Relaxed surfaces of FeMnP4 (P2/m)

Miller indices refer to the conventional cell with roughly a = 5.0 Å, b = 2.8 Å, c = 5.7 Å, beta = 90.2°. A slab's termination, or an adsorbate's site, needn't be the most stable one. Unless it was free, the lattice is the bulk crystal's, which may come from another functional.

A (10-1) slab (2 Fe, 2 Mn and 8 P atoms, net moment 1.1 μB), relaxed in RPBE:
12
Lattice="2.7444 0 0 0 7.6333 0 0 0 21.529" pbc="T T F"
P 1.372 5.8 7.636
P 0 2.215 8.225
Mn 1.372 0.49 8.815
Fe 0 4.384 8.893
P 0 6.518 9.637
P 1.372 3.811 10.607
P 1.372 1.525 10.922
P 0 6.451 11.892
Fe 0 0.952 12.636
Mn 1.372 4.846 12.714
P 0 3.121 13.304
P 1.372 7.169 13.894

A (10-1) slab with H added as an adsorbate (4 Fe, 1 H, 4 Mn and 16 P atoms, net moment 2 μB), relaxed in RPBE with the first 14 atoms held:
25
Lattice="5.4888 0 0 0 7.6333 0 0 0 21.529" pbc="T T F"
P 1.372 5.8 6.386
P 4.117 5.8 6.386
P 0 2.215 6.975
P 2.744 2.215 6.975
Mn 1.372 0.49 7.565
Mn 4.117 0.49 7.565
Fe 0 4.384 7.643
Fe 2.744 4.384 7.643
P 0 6.518 8.387
P 2.744 6.518 8.387
P 1.372 3.811 9.357
P 4.117 3.811 9.357
P 1.372 1.525 9.672
P 4.117 1.525 9.672
P 0 6.428 10.626
P 2.745 6.437 10.635
Fe 0 0.911 11.377
Fe 2.745 0.944 11.373
Mn 1.381 4.846 11.445
Mn 4.108 4.846 11.446
P 2.744 3.115 12.065
P 0 3.105 12.249
P 1.381 7.146 12.614
P 4.107 7.146 12.614
H 0 3.102 13.684
